Relaxed structures from a DFT study of AlH(CH3)2Br adsorbed on Al/Sc-terminated Al3Sc(111)

They can include metastable forms and reference structures, such as a clean host or a free molecule. Learned potentials proposed many of the starting structures, and made any amorphous part.

A slab (Al49BrC2H7Sc16), relaxed in rev-vdW-DF2 with the first 32 atoms held:
75
Lattice="11.5808 0 0 -5.7904 10.0292 0 0 0 25" pbc="T T F"
Sc 0 0 6
Al 2.895 0 6
Sc 5.79 0 6
Al 8.686 0 6
Al -1.448 2.507 6
Al 1.448 2.507 6
Al 4.343 2.507 6
Al 7.238 2.507 6
Sc -2.895 5.015 6
Al 0 5.015 6
Sc 2.895 5.015 6
Al 5.79 5.015 6
Al -4.343 7.522 6
Al -1.448 7.522 6
Al 1.448 7.522 6
Al 4.343 7.522 6
Al 1.448 0.836 8.364
Al 4.343 0.836 8.364
Al 7.238 0.836 8.364
Al 10.133 0.836 8.364
Sc 0 3.343 8.364
Al 2.895 3.343 8.364
Sc 5.79 3.343 8.364
Al 8.686 3.343 8.364
Al -1.448 5.85 8.364
Al 1.448 5.85 8.364
Al 4.343 5.85 8.364
Al 7.238 5.85 8.364
Sc -2.895 8.358 8.364
Al 0 8.358 8.364
Sc 2.895 8.358 8.364
Al 5.79 8.358 8.364
Sc 2.887 1.657 10.689
Sc 8.686 1.685 10.719
Al -1.461 4.165 10.728
Al 7.194 4.174 10.734
Sc 5.806 6.682 10.709
Al 4.332 9.168 10.737
Al -0.007 1.692 10.755
Al 5.785 1.69 10.805
Al 1.418 4.156 10.808
Al 4.347 4.162 10.793
Al -2.888 6.726 10.767
Sc 0.006 6.671 10.759
Al 2.921 6.691 10.753
Al -4.304 9.165 10.761
Al -1.451 9.189 10.795
Al 1.47 9.203 10.79
Sc 8.639 5.011 13.034
Sc 5.784 10.008 13.045
Al 1.469 7.59 13.061
Sc 5.821 0.022 13.24
Al 8.767 0.005 13.158
Al 1.422 2.42 13.159
Al -1.449 2.531 13.227
Al 4.307 2.552 13.191
Al 7.173 2.605 13.177
Al -0.134 4.976 13.231
Sc 2.843 5.027 13.187
Al -1.515 7.502 13.237
Al 4.348 7.516 13.202
Al -2.93 9.98 13.209
Al 5.753 5.005 13.251
Al -4.343 7.536 13.255
H 7.355 1.019 14.109
H 4.922 0.432 15.361
Br 1.322 5.204 15.416
Al 1.491 8.89 15.383
C -0.106 9.945 15.985
H 3.544 7.749 16.467
H -0.691 9.237 16.598
H 6.089 0.696 16.651
C 2.749 8.424 16.812
H 3.221 9.338 17.209
H 2.215 7.934 17.643

A slab (Al49BrC2H7Sc16), relaxed in rev-vdW-DF2 with the first 32 atoms held:
75
Lattice="11.5808 0 0 -5.7904 10.0292 0 0 0 25" pbc="T T F"
Sc 0 0 6
Al 2.895 0 6
Sc 5.79 0 6
Al 8.686 0 6
Al -1.448 2.507 6
Al 1.448 2.507 6
Al 4.343 2.507 6
Al 7.238 2.507 6
Sc -2.895 5.015 6
Al 0 5.015 6
Sc 2.895 5.015 6
Al 5.79 5.015 6
Al -4.343 7.522 6
Al -1.448 7.522 6
Al 1.448 7.522 6
Al 4.343 7.522 6
Al 1.448 0.836 8.364
Al 4.343 0.836 8.364
Al 7.238 0.836 8.364
Al 10.133 0.836 8.364
Sc 0 3.343 8.364
Al 2.895 3.343 8.364
Sc 5.79 3.343 8.364
Al 8.686 3.343 8.364
Al -1.448 5.85 8.364
Al 1.448 5.85 8.364
Al 4.343 5.85 8.364
Al 7.238 5.85 8.364
Sc -2.895 8.358 8.364
Al 0 8.358 8.364
Sc 2.895 8.358 8.364
Al 5.79 8.358 8.364
Sc 2.886 1.657 10.71
Sc 8.685 1.678 10.715
Al 7.237 4.159 10.723
Sc -0.007 6.686 10.721
Sc 5.779 6.678 10.732
Al 4.314 9.195 10.739
Al -0.003 1.71 10.768
Al 5.785 1.712 10.781
Al -1.42 4.162 10.758
Al 1.455 4.179 10.805
Al 4.343 4.167 10.804
Al -2.905 6.718 10.769
Al 2.887 6.696 10.791
Al -4.326 9.169 10.768
Al -1.484 9.17 10.771
Al 1.479 9.178 10.774
Sc 8.679 5.003 13.046
Sc 11.572 0.002 13.05
Al 5.861 4.917 13.134
Al 4.288 7.642 13.117
Sc -0.009 10.02 13.058
Al 1.406 2.485 13.196
Al 4.366 2.469 13.192
Al -0.052 4.966 13.177
Al 7.225 7.512 13.24
Al 1.45 7.579 13.199
Al 8.666 0.003 13.255
Al -1.434 2.52 13.263
Al 7.23 2.496 13.261
Sc 2.916 5.022 13.289
Al -1.474 7.519 13.281
Al -2.915 9.987 13.273
H 4.613 5.706 14.318
Br 2.338 4.834 16.011
Al 4.622 5.644 16.147
H 5.639 3.261 16.288
H 3.882 8.13 16.324
H 5.646 7.979 16.529
H 6.869 4.491 16.666
C 5.808 4.224 16.793
C 4.677 7.506 16.76
H 5.633 4.071 17.871
H 4.555 7.527 17.857

A slab (Al49BrC2H7Sc16), relaxed in rev-vdW-DF2 with the first 32 atoms held:
75
Lattice="11.5808 0 0 -5.7904 10.0292 0 0 0 25" pbc="T T F"
Sc 0 0 6
Al 2.895 0 6
Sc 5.79 0 6
Al 8.686 0 6
Al -1.448 2.507 6
Al 1.448 2.507 6
Al 4.343 2.507 6
Al 7.238 2.507 6
Sc -2.895 5.015 6
Al 0 5.015 6
Sc 2.895 5.015 6
Al 5.79 5.015 6
Al -4.343 7.522 6
Al -1.448 7.522 6
Al 1.448 7.522 6
Al 4.343 7.522 6
Al 1.448 0.836 8.364
Al 4.343 0.836 8.364
Al 7.238 0.836 8.364
Al 10.133 0.836 8.364
Sc 0 3.343 8.364
Al 2.895 3.343 8.364
Sc 5.79 3.343 8.364
Al 8.686 3.343 8.364
Al -1.448 5.85 8.364
Al 1.448 5.85 8.364
Al 4.343 5.85 8.364
Al 7.238 5.85 8.364
Sc -2.895 8.358 8.364
Al 0 8.358 8.364
Sc 2.895 8.358 8.364
Al 5.79 8.358 8.364
Sc 2.895 1.678 10.715
Sc 8.676 1.656 10.709
Al 1.448 4.158 10.722
Sc -0.011 6.678 10.733
Sc 5.783 6.685 10.721
Al -1.476 9.194 10.74
Al -0.006 1.711 10.781
Al 5.787 1.709 10.768
Al -1.447 4.167 10.805
Al 4.371 4.162 10.758
Al 7.245 4.178 10.805
Al -2.904 6.696 10.791
Al 2.886 6.717 10.768
Al -4.312 9.177 10.773
Al 1.464 9.169 10.768
Al 4.306 9.169 10.771
Sc 2.889 5.003 13.046
Sc 5.782 0.002 13.051
Al 0.071 4.917 13.134
Al -1.503 7.642 13.117
Sc 5.781 10.019 13.058
Al -1.425 2.467 13.19
Al 7.197 2.485 13.196
Al 5.738 4.965 13.177
Al 1.435 7.511 13.241
Al -4.34 7.578 13.198
Al 2.876 0.003 13.255
Al 1.439 2.496 13.26
Al 4.356 2.519 13.263
Sc -2.875 5.022 13.29
Al 4.317 7.518 13.281
Al 2.875 9.986 13.273
H -1.17 5.684 14.323
Br 8.124 4.844 16.011
Al -1.157 5.61 16.15
H -0.189 3.207 16.281
H -1.848 8.109 16.328
H -0.088 7.924 16.531
H 1.065 4.409 16.669
C -0.002 4.163 16.792
C -1.065 7.47 16.764
H -0.183 4.008 17.869
H -1.186 7.494 17.861

A slab (Al49BrC2H7Sc16), relaxed in rev-vdW-DF2 with the first 32 atoms held:
75
Lattice="11.5808 0 0 -5.7904 10.0292 0 0 0 25" pbc="T T F"
Sc 0 0 6
Al 2.895 0 6
Sc 5.79 0 6
Al 8.686 0 6
Al -1.448 2.507 6
Al 1.448 2.507 6
Al 4.343 2.507 6
Al 7.238 2.507 6
Sc -2.895 5.015 6
Al 0 5.015 6
Sc 2.895 5.015 6
Al 5.79 5.015 6
Al -4.343 7.522 6
Al -1.448 7.522 6
Al 1.448 7.522 6
Al 4.343 7.522 6
Al 1.448 0.836 8.364
Al 4.343 0.836 8.364
Al 7.238 0.836 8.364
Al 10.133 0.836 8.364
Sc 0 3.343 8.364
Al 2.895 3.343 8.364
Sc 5.79 3.343 8.364
Al 8.686 3.343 8.364
Al -1.448 5.85 8.364
Al 1.448 5.85 8.364
Al 4.343 5.85 8.364
Al 7.238 5.85 8.364
Sc -2.895 8.358 8.364
Al 0 8.358 8.364
Sc 2.895 8.358 8.364
Al 5.79 8.358 8.364
Sc 2.887 1.681 10.715
Sc 8.688 1.682 10.718
Al -2.915 6.704 10.729
Sc -0.003 6.699 10.73
Al 2.909 6.703 10.733
Sc 5.787 6.683 10.714
Al -0.003 1.714 10.772
Al 5.787 1.665 10.803
Al -1.422 4.175 10.767
Al 1.413 4.171 10.771
Al 4.369 4.166 10.76
Al 7.202 4.161 10.766
Al -4.317 9.177 10.775
Al -1.464 9.194 10.804
Al 1.453 9.2 10.789
Al 4.301 9.173 10.784
Sc -2.902 5.026 13.046
Sc -0.005 0.012 13.06
Sc 2.899 5.025 13.053
Al -1.567 7.503 13.138
Al 1.571 7.519 13.118
Al 4.353 2.57 13.177
Al 7.231 2.563 13.192
Al -0.012 5.032 13.238
Al -2.951 10.016 13.192
Al 2.928 10.008 13.205
Al -1.431 2.545 13.275
Al 1.428 2.534 13.278
Al 5.785 4.997 13.263
Al -4.347 7.542 13.251
Al 4.357 7.529 13.266
Sc -0.003 10.01 13.283
H -0.121 8.176 14.287
Br 5.821 0.577 16.008
Al -0.188 8.195 16.126
H 2.377 7.801 16.303
H -2.78 8.281 16.282
H 1.483 6.28 16.551
H -2.186 6.636 16.613
C 1.474 7.363 16.753
C -1.975 7.707 16.765
H 1.549 7.493 17.846
H -2.03 7.902 17.85

A slab (Al49BrC2H7Sc16), relaxed in rev-vdW-DF2 with the first 32 atoms held:
75
Lattice="11.5808 0 0 -5.7904 10.0292 0 0 0 25" pbc="T T F"
Sc 0 0 6
Al 2.895 0 6
Sc 5.79 0 6
Al 8.686 0 6
Al -1.448 2.507 6
Al 1.448 2.507 6
Al 4.343 2.507 6
Al 7.238 2.507 6
Sc -2.895 5.015 6
Al 0 5.015 6
Sc 2.895 5.015 6
Al 5.79 5.015 6
Al -4.343 7.522 6
Al -1.448 7.522 6
Al 1.448 7.522 6
Al 4.343 7.522 6
Al 1.448 0.836 8.364
Al 4.343 0.836 8.364
Al 7.238 0.836 8.364
Al 10.133 0.836 8.364
Sc 0 3.343 8.364
Al 2.895 3.343 8.364
Sc 5.79 3.343 8.364
Al 8.686 3.343 8.364
Al -1.448 5.85 8.364
Al 1.448 5.85 8.364
Al 4.343 5.85 8.364
Al 7.238 5.85 8.364
Sc -2.895 8.358 8.364
Al 0 8.358 8.364
Sc 2.895 8.358 8.364
Al 5.79 8.358 8.364
Sc 2.892 1.678 10.721
Sc 8.694 1.687 10.71
Al -2.91 6.711 10.739
Sc 0.001 6.7 10.733
Al 2.913 6.697 10.722
Sc 5.785 6.683 10.715
Al 0.002 1.716 10.771
Al 5.794 1.666 10.805
Al -1.418 4.177 10.768
Al 1.415 4.172 10.769
Al 4.371 4.163 10.757
Al 7.204 4.163 10.768
Al -4.314 9.175 10.774
Al -1.461 9.196 10.791
Al 1.458 9.199 10.804
Al 4.305 9.178 10.781
Sc 2.902 5.027 13.046
Sc 0.004 0.013 13.058
Sc 8.679 5.022 13.051
Al -1.579 7.51 13.118
Al 1.567 7.51 13.134
Al 8.73 -0.001 13.192
Al 4.359 2.578 13.176
Al 7.236 2.555 13.195
Al 0.002 5.031 13.24
Al -2.943 9.999 13.198
Al -1.421 2.546 13.273
Al 1.438 2.532 13.281
Al 5.786 4.997 13.263
Al 4.348 7.535 13.261
Al 7.226 7.538 13.255
Sc 0.003 10.008 13.288
H 0.268 8.2 14.321
Br 5.661 0.578 16.009
Al 0.325 8.227 16.15
H -2.196 7.617 16.329
H 2.895 8.554 16.292
H -1.179 6.168 16.529
H 2.455 6.871 16.67
C -1.256 7.243 16.763
C 2.149 7.922 16.797
H -1.334 7.335 17.86
H 2.193 8.15 17.875
